Relaxed structures from a DFT study of these cases:
- the reaction O-H* + Hf(MeCp)2Me(OMe) → O-Hf(MeCp)2(OMe)* + CH4 (Hf(MeCp)2Me(OMe) = methoxo(methyl)bis(methylcyclopentadienyl)hafnium) on methylated amorphous SiO2 (a model of SiOCH), with 2.8 Si-CH3 and 1.4 OH per nm²
- the reaction O-H* + Hf(MeCp)2Me(OMe) → O-Hf(MeCp)2Me* + MeOH (Hf(MeCp)2Me(OMe) = methoxo(methyl)bis(methylcyclopentadienyl)hafnium) on methylated amorphous SiO2 (a model of SiOCH), with 2.8 Si-CH3 and 1.4 OH per nm²
- methoxo(methyl)bis(methylcyclopentadienyl)hafnium adsorbed on methylated amorphous SiO2 (a model of SiOCH), with 2.8 Si-CH3 and 1.4 OH per nm²

They can include metastable forms and reference structures, such as a clean host or a free molecule. Learned potentials proposed many of the starting structures, and made any amorphous part.

A slab (C17H36HfO56Si29), relaxed in r2SCAN+rVV10 with the first 34 atoms held:
139
Lattice="12.0481 0 0 -0.1842 12.0409 0 0 0 35" pbc="T T F"
H 6.495 8.504 6
H 1.397 2.37 6.221
H 5.891 4.253 6.189
H 11.44 11.547 6.236
O 0.269 11.59 6.618
O 0.771 2.226 6.933
O 8.161 3.645 7.092
H 10.634 4.226 7.212
Si 6.606 3.958 7.436
Si 6.571 8.685 7.449
Si 0.771 0.764 7.654
O 7.192 10.182 7.744
H 2.94 4.14 7.884
Si 9.444 3.98 8.027
O 5.941 2.668 8.148
O 7.549 7.546 8.092
O 5.076 8.57 8.086
O 2.237 0.405 8.21
O 6.488 5.182 8.481
O 9.145 0.083 8.704
O 11.695 0.874 8.784
O 9.067 5.368 8.81
O 3.884 10.753 8.875
O 9.703 2.679 8.951
Si 7.654 6.183 8.968
Si 7.948 10.878 9
Si 3.326 0.06 9.346
Si 10.2 1.178 9.301
Si 4.285 9.267 9.312
O 8.806 9.659 9.647
O 2.968 8.441 9.835
O 6.863 11.426 10.101
O 5.329 9.28 10.562
O 2.308 11.819 10.685
Si 3.016 4.296 9.327
O 3.023 5.892 9.449
O 4.471 1.162 9.66
Si 5.362 2.513 9.662
O 4.381 3.742 9.992
O 1.801 3.599 10.145
O 7.311 6.46 10.517
Si 2.848 7.016 10.564
O 6.547 2.62 10.776
O 10.321 1.094 10.908
O 1.394 6.774 11.247
Si 9.19 9.493 11.223
O 11.73 3.253 11.536
O 10.648 10.068 11.543
O 4.132 7.02 11.571
Si 1.301 3.31 11.661
O 9.02 7.974 11.72
Si 7.082 11.479 11.713
Si 10.456 2.346 11.93
O 9.031 3.168 11.851
Si 4.974 8.384 11.906
Si 7.574 2.424 12.012
Si 7.683 7.085 11.95
Si 1.998 0.291 12.134
O 7.927 0.855 12.073
O 8.143 10.345 12.102
O 1.978 1.928 12.21
O 0.298 11.862 12.356
O 6.41 7.947 12.516
O 1.684 4.576 12.632
Si 1.139 6.118 12.715
O 5.839 11.284 12.727
O 3.988 9.239 12.85
Si 11.383 10.675 12.85
O 8.02 5.956 13.032
O 11.679 6.113 13.322
O 2.719 11.592 13.26
O 10.721 1.888 13.445
O 0.211 9.426 13.394
O 7.008 2.798 13.481
O 1.901 7.191 13.68
H 9.235 3.868 13.876
Si 3.361 10.257 13.94
O 10.363 11.349 13.938
Si 1.118 8.474 14.347
Si 5.947 11.272 14.389
Si 10.27 0.815 14.577
Si 8.472 5.799 14.589
H 7.15 9.187 14.617
O 9.057 4.275 14.733
H 8.287 10.517 14.763
O 6.17 0.754 14.898
O 8.704 1.149 14.875
Si 7.271 1.945 14.878
Si 11.303 6.446 14.91
O 9.718 6.798 14.947
O 2.299 9.446 14.863
O 4.532 10.7 14.938
C 7.286 10.188 15.029
H 6.18 5.629 15.446
O 0.08 7.794 15.384
H 6.833 7.258 15.607
C 7.072 6.198 15.708
H 11.388 4.118 15.755
H 0.668 10.79 15.814
O 11.094 1.003 15.922
H 0.869 4.984 15.995
C 11.828 5.079 16.019
H 7.202 10.126 16.118
H 5.871 3.367 16.21
C 6.856 2.923 16.376
H 7.553 3.71 16.634
H 10.256 10.112 16.636
H 7.31 6.013 16.756
C 0.354 10.675 16.836
H 2.139 1.458 16.926
H 11.544 5.326 17.044
H 3.005 11.557 17.036
H 6.758 2.243 17.222
H 9.378 2.769 17.297
C 11.097 10.347 17.273
H 8.124 0.218 17.376
H 1.267 2.891 17.462
C 1.49 1.851 17.715
Hf 11.625 0.692 17.814
H 3.146 10.123 18.035
C 1.176 10.902 17.963
C 2.653 11.096 17.958
C 9.805 2.36 18.199
C 8.248 0.277 18.459
H 2.077 1.863 18.64
H 11.476 3.761 18.621
C 11.096 10.401 18.681
C 9.404 1.15 18.833
H 8.193 11.304 18.839
H 2.983 11.71 18.797
H 7.312 0.662 18.875
C 10.92 2.877 18.885
C 0.348 10.773 19.106
H 10.253 10.2 19.322
C 10.277 0.958 19.937
C 11.222 2.003 19.957
H 0.669 10.901 20.131
H 10.233 0.133 20.631
H -0.014 2.115 20.658

A slab (C17H36HfO56Si29), relaxed in r2SCAN+rVV10 with the first 34 atoms held:
139
Lattice="12.0481 0 0 -0.1842 12.0409 0 0 0 35" pbc="T T F"
H 6.495 8.504 6
H 1.397 2.37 6.221
H 5.891 4.253 6.189
H 11.44 11.547 6.236
O 0.269 11.59 6.618
O 0.771 2.226 6.933
O 8.161 3.645 7.092
H 10.634 4.226 7.212
Si 6.606 3.958 7.436
Si 6.571 8.685 7.449
Si 0.771 0.764 7.654
O 7.192 10.182 7.744
H 2.94 4.14 7.884
Si 9.444 3.98 8.027
O 5.941 2.668 8.148
O 7.549 7.546 8.092
O 5.076 8.57 8.086
O 2.237 0.405 8.21
O 6.488 5.182 8.481
O 9.145 0.083 8.704
O 11.695 0.874 8.784
O 9.067 5.368 8.81
O 3.884 10.753 8.875
O 9.703 2.679 8.951
Si 7.654 6.183 8.968
Si 7.948 10.878 9
Si 3.326 0.06 9.346
Si 10.2 1.178 9.301
Si 4.285 9.267 9.312
O 8.806 9.659 9.647
O 2.968 8.441 9.835
O 6.863 11.426 10.101
O 5.329 9.28 10.562
O 2.308 11.819 10.685
Si 3.016 4.298 9.332
O 3.007 5.893 9.471
O 4.473 1.165 9.664
Si 5.37 2.515 9.672
O 4.386 3.747 9.99
O 1.806 3.6 10.158
O 7.302 6.467 10.514
Si 2.846 7.024 10.582
O 6.539 2.631 10.815
O 10.325 1.084 10.904
Si 9.2 9.481 11.212
O 1.407 6.792 11.298
O 11.729 3.251 11.543
O 10.68 10.028 11.467
O 4.133 7.031 11.584
Si 1.298 3.314 11.671
O 9.017 7.967 11.721
Si 7.093 11.468 11.714
Si 10.473 2.32 11.941
O 9.049 3.15 11.882
Si 7.671 7.093 11.949
Si 4.968 8.4 11.915
Si 7.585 2.412 12.041
Si 2.005 0.298 12.129
O 7.936 0.846 12.059
O 8.173 10.349 12.096
O 1.977 1.932 12.22
O 0.311 11.846 12.321
O 6.407 7.967 12.516
O 1.674 4.573 12.655
O 5.862 11.274 12.744
Si 1.148 6.12 12.759
Si 11.435 10.613 12.768
O 3.975 9.248 12.862
O 7.984 5.958 13.029
O 0.304 9.369 13.245
O 2.73 11.615 13.26
O 10.781 1.808 13.427
O 11.685 6.138 13.361
O 7.081 2.753 13.546
H 9.235 3.908 13.761
O 1.92 7.165 13.754
O 10.405 11.227 13.87
Si 3.36 10.28 13.951
Si 1.133 8.491 14.323
Si 5.968 11.245 14.41
Si 10.358 0.688 14.526
O 9.179 4.311 14.637
Si 8.486 5.79 14.57
H 7.063 9.106 14.636
H 8.273 10.378 14.727
O 8.793 0.999 14.822
O 6.244 0.719 14.946
Si 7.402 1.854 14.91
Si 11.266 6.527 14.926
O 9.677 6.86 14.925
O 2.269 9.494 14.874
O 4.53 10.717 14.946
C 7.265 10.103 15.029
H 6.217 5.481 15.439
O 0.029 7.909 15.356
H 1.782 12.002 15.574
C 7.091 6.063 15.734
H 6.813 7.118 15.721
O 11.246 0.811 15.837
H 1.514 2.759 15.762
H 11.422 4.238 15.834
C 11.782 5.226 16.113
H 7.216 10.06 16.119
H 0.825 5.204 16.168
H 3.198 2.771 16.279
C 7.277 2.766 16.498
H 6.387 3.394 16.532
C 1.946 0.093 16.645
C 2.168 2.66 16.631
H 10.015 9.822 16.552
H 8.153 3.376 16.702
H 7.356 5.802 16.759
H 11.408 5.455 17.114
H 8.498 11.974 17.128
C 1.989 1.339 17.299
H 7.177 2.018 17.289
H 1.957 3.481 17.315
H 1.588 10.054 17.404
C 10.007 10.372 17.484
C 1.62 11.111 17.609
Hf 11.721 0.312 17.705
H -0.07 8.458 17.819
C 9.194 11.492 17.797
H 11.861 3.096 18.2
H 10.176 2.579 18.301
C 11.201 2.317 18.591
C 10.804 10.068 18.614
C 1.874 1.085 18.69
C 11.665 8.86 18.782
C 1.588 11.732 18.886
C 9.506 11.902 19.108
H 11.1 8.078 19.298
H 0.504 9.065 19.383
H 1.862 1.839 19.463
H 9.258 0.698 19.632
C 10.512 11.039 19.605
H 11.249 2.366 19.683
H 1.499 11.229 19.837
H 10.959 11.087 20.588

A slab (C4H20O56Si29), relaxed in r2SCAN+rVV10 with the first 34 atoms held:
109
Lattice="12.0481 0 0 -0.1842 12.0409 0 0 0 35" pbc="T T F"
H 6.495 8.504 6
H 1.397 2.37 6.221
H 5.891 4.253 6.189
H 11.44 11.547 6.236
O 0.269 11.59 6.618
O 0.771 2.226 6.933
O 8.161 3.645 7.092
H 10.634 4.226 7.212
Si 6.606 3.958 7.436
Si 6.571 8.685 7.449
Si 0.771 0.764 7.654
O 7.192 10.182 7.744
H 2.94 4.14 7.884
Si 9.444 3.98 8.027
O 5.941 2.668 8.148
O 7.549 7.546 8.092
O 5.076 8.57 8.086
O 2.237 0.405 8.21
O 6.488 5.182 8.481
O 9.145 0.083 8.704
O 11.695 0.874 8.784
O 9.067 5.368 8.81
O 3.884 10.753 8.875
O 9.703 2.679 8.951
Si 7.654 6.183 8.968
Si 7.948 10.878 9
Si 3.326 0.06 9.346
Si 10.2 1.178 9.301
Si 4.285 9.267 9.312
O 8.806 9.659 9.647
O 2.968 8.441 9.835
O 6.863 11.426 10.101
O 5.329 9.28 10.562
O 2.308 11.819 10.685
Si 3.015 4.298 9.331
O 3.014 5.893 9.468
O 4.473 1.163 9.661
Si 5.366 2.514 9.669
O 4.383 3.744 9.99
O 1.801 3.6 10.151
O 7.306 6.464 10.516
Si 2.851 7.023 10.58
O 6.536 2.625 10.809
O 10.322 1.086 10.904
Si 9.204 9.48 11.212
O 1.409 6.792 11.288
O 11.726 3.258 11.542
O 10.684 10.023 11.477
O 4.137 7.032 11.582
Si 1.298 3.314 11.667
O 9.018 7.967 11.72
Si 7.093 11.465 11.714
Si 10.465 2.332 11.927
O 9.039 3.155 11.869
Si 4.968 8.402 11.919
Si 7.577 2.412 12.036
Si 7.673 7.091 11.952
Si 2.005 0.292 12.134
O 7.93 0.846 12.071
O 8.181 10.353 12.095
O 1.966 1.928 12.214
O 0.314 11.832 12.332
O 6.409 7.965 12.518
O 1.68 4.575 12.645
O 5.863 11.259 12.741
Si 1.155 6.124 12.75
Si 11.436 10.602 12.783
O 3.974 9.247 12.869
O 8 5.96 13.033
O 11.691 6.132 13.347
O 0.273 9.353 13.29
O 2.737 11.614 13.26
O 10.754 1.817 13.418
O 7.071 2.765 13.538
H 9.21 3.882 13.749
O 1.926 7.168 13.744
O 10.394 11.236 13.872
Si 3.352 10.278 13.96
Si 1.133 8.478 14.352
Si 5.964 11.241 14.406
Si 10.316 0.686 14.492
O 9.17 4.277 14.63
Si 8.497 5.77 14.573
H 7.063 9.112 14.713
H 8.279 10.38 14.717
O 6.226 0.724 14.92
O 8.781 1.032 14.854
Si 7.37 1.868 14.906
Si 11.296 6.483 14.927
O 2.265 9.495 14.883
O 4.532 10.711 14.948
O 9.705 6.806 14.956
C 7.275 10.128 15.049
H 6.235 5.435 15.443
O 0.057 7.848 15.384
H 11.501 4.151 15.638
C 7.094 6.046 15.724
H 6.791 7.094 15.674
O 11.255 0.75 15.809
C 11.833 5.11 16.032
H 0.874 5.104 16.112
H 7.25 10.142 16.141
H 11.175 1.517 16.379
C 7.207 2.77 16.494
H 6.259 3.305 16.55
H 8.02 3.464 16.681
H 7.357 5.827 16.759
H 11.428 5.236 17.038
H 7.2 2.013 17.282

A slab (C17H36HfO57Si29), relaxed in r2SCAN+rVV10 with the first 34 atoms held:
140
Lattice="12.0481 0 0 -0.1842 12.0409 0 0 0 35" pbc="T T F"
H 6.495 8.504 6
H 1.397 2.37 6.221
H 5.891 4.253 6.189
H 11.44 11.547 6.236
O 0.269 11.59 6.618
O 0.771 2.226 6.933
O 8.161 3.645 7.092
H 10.634 4.226 7.212
Si 6.606 3.958 7.436
Si 6.571 8.685 7.449
Si 0.771 0.764 7.654
O 7.192 10.182 7.744
H 2.94 4.14 7.884
Si 9.444 3.98 8.027
O 5.941 2.668 8.148
O 7.549 7.546 8.092
O 5.076 8.57 8.086
O 2.237 0.405 8.21
O 6.488 5.182 8.481
O 9.145 0.083 8.704
O 11.695 0.874 8.784
O 9.067 5.368 8.81
O 3.884 10.753 8.875
O 9.703 2.679 8.951
Si 7.654 6.183 8.968
Si 7.948 10.878 9
Si 3.326 0.06 9.346
Si 10.2 1.178 9.301
Si 4.285 9.267 9.312
O 8.806 9.659 9.647
O 2.968 8.441 9.835
O 6.863 11.426 10.101
O 5.329 9.28 10.562
O 2.308 11.819 10.685
Si 3.016 4.298 9.331
O 3.01 5.893 9.467
O 4.473 1.164 9.662
Si 5.368 2.515 9.672
O 4.384 3.746 9.989
O 1.803 3.6 10.153
O 7.308 6.461 10.518
Si 2.848 7.023 10.578
O 6.532 2.628 10.818
O 10.322 1.085 10.902
Si 9.203 9.481 11.211
O 1.406 6.794 11.288
O 11.723 3.26 11.534
O 10.684 10.023 11.469
O 4.133 7.03 11.582
Si 1.293 3.316 11.666
O 9.02 7.967 11.72
Si 7.094 11.466 11.715
Si 10.465 2.33 11.929
O 9.038 3.155 11.869
Si 4.968 8.398 11.915
Si 7.579 2.411 12.043
Si 7.676 7.09 11.953
Si 2.002 0.298 12.13
O 7.932 0.846 12.061
O 8.175 10.348 12.096
O 1.966 1.932 12.218
O 0.312 11.837 12.323
O 6.407 7.96 12.516
O 1.676 4.576 12.647
O 5.863 11.265 12.745
Si 1.153 6.125 12.751
Si 11.429 10.612 12.775
O 3.972 9.248 12.862
O 8.006 5.967 13.042
O 0.278 9.364 13.279
O 2.731 11.62 13.263
O 10.764 1.819 13.413
O 11.692 6.139 13.356
O 7.082 2.751 13.551
O 1.928 7.174 13.74
H 9.23 3.88 13.759
Si 3.356 10.282 13.948
O 10.391 11.237 13.862
Si 1.134 8.486 14.337
Si 5.967 11.24 14.41
Si 10.35 0.7 14.515
O 9.193 4.288 14.634
Si 8.508 5.772 14.58
H 7.084 9.107 14.62
O 8.787 0.995 14.829
H 8.275 10.393 14.763
O 6.237 0.715 14.943
Si 7.397 1.848 14.915
Si 11.302 6.492 14.936
O 2.265 9.504 14.88
O 4.527 10.712 14.947
O 9.712 6.816 14.969
C 7.264 10.099 15.035
O 0.06 7.869 15.38
H 6.249 5.427 15.451
H 1.753 1.952 15.73
C 7.107 6.037 15.736
H 6.802 7.086 15.698
O 11.257 0.848 15.801
H 11.417 4.189 15.83
H 0.91 5.06 15.987
C 11.87 5.153 16.064
H 7.191 10.032 16.123
H 10.529 10.002 16.204
C 7.266 2.749 16.508
H 2.208 11.491 16.487
H 6.324 3.293 16.588
C 1.819 1.592 16.746
H 8.095 3.428 16.677
H 7.373 5.807 16.768
C 2.126 0.269 17.137
H 11.635 5.41 17.099
C 10.561 10.331 17.232
H 7.275 1.99 17.294
H 8.642 11.448 17.469
Hf 11.758 0.577 17.71
C 1.52 2.333 17.906
H 1.214 3.368 17.931
H 0.489 9.592 17.91
C 9.563 11.085 17.902
C 11.623 10.124 18.128
H 9.857 3.85 18.289
O 10.682 1.989 18.503
C 2.05 0.214 18.552
C 1.662 1.482 19.039
C 10.476 3.271 18.986
H 11.419 3.819 19.123
C 9.987 11.313 19.232
H 2.063 11.387 19.162
C 11.278 10.749 19.361
H 8.794 0.777 19.867
H 9.957 3.244 19.953
H 11.874 10.757 20.262
C 9.215 12.019 20.294
C 1.484 1.861 20.474
H 0.567 2.43 20.637
H 2.317 2.479 20.82
H 8.547 11.324 20.81
H 10.062 0.42 21.04
H 1.448 0.975 21.11

A slab (C17H36HfO57Si29), relaxed in r2SCAN+rVV10 with the first 34 atoms held:
140
Lattice="12.0481 0 0 -0.1842 12.0409 0 0 0 35" pbc="T T F"
H 6.495 8.504 6
H 1.397 2.37 6.221
H 5.891 4.253 6.189
H 11.44 11.547 6.236
O 0.269 11.59 6.618
O 0.771 2.226 6.933
O 8.161 3.645 7.092
H 10.634 4.226 7.212
Si 6.606 3.958 7.436
Si 6.571 8.685 7.449
Si 0.771 0.764 7.654
O 7.192 10.182 7.744
H 2.94 4.14 7.884
Si 9.444 3.98 8.027
O 5.941 2.668 8.148
O 7.549 7.546 8.092
O 5.076 8.57 8.086
O 2.237 0.405 8.21
O 6.488 5.182 8.481
O 9.145 0.083 8.704
O 11.695 0.874 8.784
O 9.067 5.368 8.81
O 3.884 10.753 8.875
O 9.703 2.679 8.951
Si 7.654 6.183 8.968
Si 7.948 10.878 9
Si 3.326 0.06 9.346
Si 10.2 1.178 9.301
Si 4.285 9.267 9.312
O 8.806 9.659 9.647
O 2.968 8.441 9.835
O 6.863 11.426 10.101
O 5.329 9.28 10.562
O 2.308 11.819 10.685
Si 3.016 4.297 9.331
O 3.012 5.893 9.468
O 4.473 1.164 9.662
Si 5.368 2.515 9.672
O 4.384 3.746 9.989
O 1.803 3.6 10.153
O 7.307 6.461 10.518
Si 2.848 7.023 10.579
O 6.532 2.628 10.818
O 10.323 1.085 10.902
Si 9.202 9.48 11.211
O 1.406 6.793 11.288
O 11.723 3.259 11.535
O 10.684 10.021 11.468
O 4.132 7.032 11.584
Si 1.292 3.316 11.666
O 9.018 7.967 11.72
Si 7.094 11.467 11.715
Si 10.465 2.329 11.93
O 9.039 3.155 11.871
Si 4.968 8.4 11.916
Si 7.58 2.41 12.043
Si 7.675 7.09 11.953
Si 2.001 0.298 12.129
O 7.935 0.845 12.059
O 8.174 10.348 12.096
O 1.965 1.932 12.217
O 0.311 11.836 12.32
O 6.406 7.961 12.516
O 1.676 4.576 12.647
O 5.863 11.27 12.746
Si 1.153 6.124 12.75
Si 11.43 10.61 12.773
O 3.973 9.251 12.863
O 8.003 5.967 13.043
O 0.283 9.363 13.275
O 2.728 11.621 13.263
O 10.765 1.816 13.414
O 11.692 6.14 13.353
O 7.083 2.748 13.551
O 1.928 7.172 13.741
H 9.225 3.882 13.754
Si 3.354 10.284 13.949
O 10.394 11.232 13.863
Si 1.135 8.485 14.336
Si 5.965 11.241 14.411
Si 10.351 0.695 14.515
O 9.19 4.287 14.63
Si 8.507 5.772 14.58
H 7.064 9.101 14.618
O 8.787 0.987 14.826
H 8.269 10.376 14.752
O 6.239 0.714 14.948
Si 7.401 1.845 14.915
Si 11.302 6.492 14.933
O 2.265 9.502 14.88
O 4.525 10.717 14.947
O 9.712 6.814 14.968
C 7.257 10.093 15.031
H 6.238 5.462 15.448
O 0.058 7.872 15.378
H 1.812 1.763 15.729
C 7.112 6.044 15.743
H 6.835 7.1 15.729
O 11.257 0.842 15.803
H 11.42 4.191 15.828
H 0.911 5.064 15.985
C 11.871 5.155 16.061
H 7.19 10.027 16.12
H 10.488 9.991 16.228
C 7.283 2.751 16.506
H 6.376 3.353 16.567
H 2.143 11.315 16.607
H 8.15 3.38 16.691
C 1.844 1.448 16.761
H 7.376 5.784 16.769
H 11.635 5.412 17.096
C 2.085 0.132 17.216
C 10.483 10.345 17.248
H 7.23 1.994 17.293
H 8.586 11.517 17.375
Hf 11.724 0.57 17.721
C 1.556 2.253 17.88
H 1.293 3.301 17.852
C 9.477 11.141 17.857
H 0.357 9.569 18.032
C 11.497 10.129 18.197
H 9.853 3.89 18.357
O 10.695 2.032 18.484
C 1.98 0.146 18.631
C 10.535 3.311 18.992
H 11.485 3.86 19.043
C 1.642 1.45 19.052
C 9.847 11.387 19.199
H 1.941 11.339 19.285
C 11.115 10.793 19.399
H 8.688 0.919 19.737
H 10.106 3.279 20.002
C 9.232 0.099 20.207
H 11.67 10.805 20.326
C 1.465 1.901 20.467
H 0.576 2.52 20.592
H 8.321 11.481 20.689
H 2.324 2.494 20.794
H 9.869 0.52 20.986
H 1.38 1.047 21.14

A slab (C18H40HfO57Si29), relaxed in r2SCAN+rVV10 with the first 34 atoms held:
145
Lattice="12.0481 0 0 -0.1842 12.0409 0 0 0 35" pbc="T T F"
H 6.495 8.504 6
H 1.397 2.37 6.221
H 5.891 4.253 6.189
H 11.44 11.547 6.236
O 0.269 11.59 6.618
O 0.771 2.226 6.933
O 8.161 3.645 7.092
H 10.634 4.226 7.212
Si 6.606 3.958 7.436
Si 6.571 8.685 7.449
Si 0.771 0.764 7.654
O 7.192 10.182 7.744
H 2.94 4.14 7.884
Si 9.444 3.98 8.027
O 5.941 2.668 8.148
O 7.549 7.546 8.092
O 5.076 8.57 8.086
O 2.237 0.405 8.21
O 6.488 5.182 8.481
O 9.145 0.083 8.704
O 11.695 0.874 8.784
O 9.067 5.368 8.81
O 3.884 10.753 8.875
O 9.703 2.679 8.951
Si 7.654 6.183 8.968
Si 7.948 10.878 9
Si 3.326 0.06 9.346
Si 10.2 1.178 9.301
Si 4.285 9.267 9.312
O 8.806 9.659 9.647
O 2.968 8.441 9.835
O 6.863 11.426 10.101
O 5.329 9.28 10.562
O 2.308 11.819 10.685
Si 3.012 4.3 9.33
O 3.012 5.895 9.468
O 4.473 1.164 9.664
Si 5.366 2.517 9.669
O 4.379 3.745 9.99
O 1.797 3.605 10.15
O 7.31 6.465 10.518
Si 2.85 7.024 10.582
O 6.539 2.643 10.801
O 10.323 1.084 10.904
Si 9.205 9.488 11.214
O 1.41 6.788 11.295
O 11.73 3.251 11.55
O 10.682 10.035 11.487
O 4.136 7.033 11.584
Si 1.3 3.315 11.666
O 9.021 7.974 11.721
Si 7.092 11.471 11.713
Si 10.47 2.321 11.938
O 9.047 3.153 11.874
Si 4.971 8.402 11.919
Si 7.578 2.424 12.031
Si 7.678 7.095 11.953
Si 2.005 0.295 12.129
O 7.918 0.856 12.052
O 8.181 10.361 12.098
O 1.978 1.93 12.209
O 0.316 11.839 12.336
O 6.411 7.967 12.519
O 1.69 4.57 12.65
O 5.861 11.26 12.74
Si 1.161 6.117 12.758
Si 11.434 10.613 12.794
O 3.978 9.246 12.873
O 8.008 5.969 13.038
O 0.284 9.36 13.285
O 2.738 11.615 13.255
O 10.766 1.804 13.424
O 11.704 6.122 13.369
O 7.062 2.779 13.527
H 9.224 3.887 13.742
O 1.936 7.17 13.744
O 10.42 11.241 13.904
Si 3.351 10.281 13.954
Si 1.136 8.477 14.343
Si 5.958 11.262 14.404
Si 10.306 0.701 14.529
O 9.173 4.276 14.626
Si 8.508 5.769 14.578
H 8.266 10.388 14.723
O 8.735 0.987 14.777
H 7.032 9.134 14.767
O 6.185 0.756 14.897
Si 7.368 1.87 14.887
Si 11.307 6.476 14.949
O 2.267 9.496 14.886
O 4.523 10.725 14.95
H 1.26 2.152 14.955
O 9.716 6.803 14.966
H 2.897 1.481 15.09
C 7.262 10.157 15.07
H 6.231 5.471 15.429
O 0.067 7.856 15.386
C 2.036 1.838 15.662
C 7.106 6.047 15.733
H 6.834 7.105 15.718
H 11.44 4.165 15.8
O 11.043 0.911 15.923
H 12.015 0.786 16.109
H 0.894 5.07 16.074
C 11.851 5.134 16.083
H 2.337 2.72 16.239
H 7.246 10.204 16.162
O 1.526 0.818 16.5
C 7.248 2.759 16.486
H 6.364 3.396 16.528
H 4.496 1.107 16.628
H 8.131 3.355 16.703
H 7.36 5.785 16.76
H 0.002 10.249 16.797
H 11.546 5.349 17.11
H 7.136 1.995 17.26
H 2.375 8.819 17.328
H 4.198 10.621 17.475
C 4.321 0.801 17.648
H 3.924 3.578 17.805
C 0.15 10.496 17.838
C 4.081 11.496 18.097
H 10.895 0.068 18.166
Hf 1.964 0.289 18.384
C 2.019 8.763 18.357
H 1.482 7.817 18.467
H 1.564 3.044 18.636
C 11.479 11.468 18.567
C 1.12 9.909 18.691
C 4.126 1.656 18.752
C 4.227 3.145 18.76
H 5.262 3.449 18.942
H 0.05 2.243 19.045
H 2.886 8.727 19.018
C 1.132 2.21 19.202
H 3.609 3.584 19.543
C 3.876 11.523 19.496
C 3.938 0.829 19.893
C -0.054 11.491 19.883
C 0.977 10.531 19.962
H 3.8 10.663 20.142
H 1.317 2.416 20.261
H 11.853 0.102 20.679
H 1.561 10.3 20.841
H 3.752 1.185 20.896

A slab (C4H20O56Si29), relaxed in r2SCAN+rVV10 with the first 34 atoms held:
109
Lattice="12.0481 0 0 -0.1842 12.0409 0 0 0 35" pbc="T T F"
H 6.495 8.504 6
H 1.397 2.37 6.221
H 5.891 4.253 6.189
H 11.44 11.547 6.236
O 0.269 11.59 6.618
O 0.771 2.226 6.933
O 8.161 3.645 7.092
H 10.634 4.226 7.212
Si 6.606 3.958 7.436
Si 6.571 8.685 7.449
Si 0.771 0.764 7.654
O 7.192 10.182 7.744
H 2.94 4.14 7.884
Si 9.444 3.98 8.027
O 5.941 2.668 8.148
O 7.549 7.546 8.092
O 5.076 8.57 8.086
O 2.237 0.405 8.21
O 6.488 5.182 8.481
O 9.145 0.083 8.704
O 11.695 0.874 8.784
O 9.067 5.368 8.81
O 3.884 10.753 8.875
O 9.703 2.679 8.951
Si 7.654 6.183 8.968
Si 7.948 10.878 9
Si 3.326 0.06 9.346
Si 10.2 1.178 9.301
Si 4.285 9.267 9.312
O 8.806 9.659 9.647
O 2.968 8.441 9.835
O 6.863 11.426 10.101
O 5.329 9.28 10.562
O 2.308 11.819 10.685
Si 3.013 4.297 9.331
O 3.009 5.892 9.469
O 4.473 1.164 9.663
Si 5.366 2.515 9.67
O 4.382 3.745 9.99
O 1.8 3.596 10.151
O 7.307 6.466 10.516
Si 2.849 7.024 10.581
O 6.538 2.631 10.806
O 10.324 1.085 10.904
Si 9.202 9.483 11.212
O 1.408 6.794 11.292
O 10.681 10.032 11.477
O 11.729 3.253 11.551
O 4.137 7.031 11.581
Si 1.3 3.314 11.668
O 9.02 7.971 11.72
Si 7.091 11.467 11.715
Si 10.468 2.325 11.934
O 9.043 3.151 11.878
Si 4.969 8.401 11.918
Si 7.576 2.415 12.037
Si 7.675 7.093 11.952
Si 2.009 0.294 12.132
O 7.928 0.849 12.061
O 8.18 10.357 12.097
O 1.972 1.928 12.215
O 0.319 11.832 12.338
O 6.41 7.967 12.517
O 1.689 4.574 12.643
O 5.863 11.262 12.743
Si 1.159 6.12 12.755
Si 11.438 10.602 12.782
O 3.973 9.246 12.866
O 8.004 5.964 13.033
O 0.279 9.35 13.281
O 2.738 11.617 13.263
O 10.764 1.801 13.421
O 11.699 6.125 13.358
O 7.062 2.764 13.535
H 9.212 3.89 13.736
O 1.934 7.168 13.744
O 10.421 11.233 13.896
Si 3.355 10.277 13.957
Si 1.135 8.475 14.346
Si 5.962 11.25 14.41
Si 10.302 0.69 14.506
O 9.167 4.276 14.622
Si 8.5 5.769 14.575
H 7.059 9.121 14.719
H 8.276 10.388 14.721
O 8.76 1.014 14.821
O 6.211 0.734 14.923
Si 7.365 1.871 14.906
Si 11.301 6.477 14.939
O 2.259 9.503 14.88
O 4.531 10.709 14.949
O 9.71 6.804 14.957
C 7.273 10.137 15.053
H 6.229 5.459 15.428
O 0.058 7.854 15.381
C 7.096 6.05 15.724
H 6.811 7.103 15.69
H 11.434 4.162 15.765
O 11.104 0.876 15.899
H 11.95 0.44 16.009
H 0.883 5.068 16.068
C 11.84 5.128 16.065
H 7.248 10.152 16.146
C 7.232 2.771 16.496
H 6.315 3.358 16.551
H 8.085 3.414 16.691
H 7.35 5.809 16.757
H 11.522 5.332 17.089
H 7.183 2.01 17.278
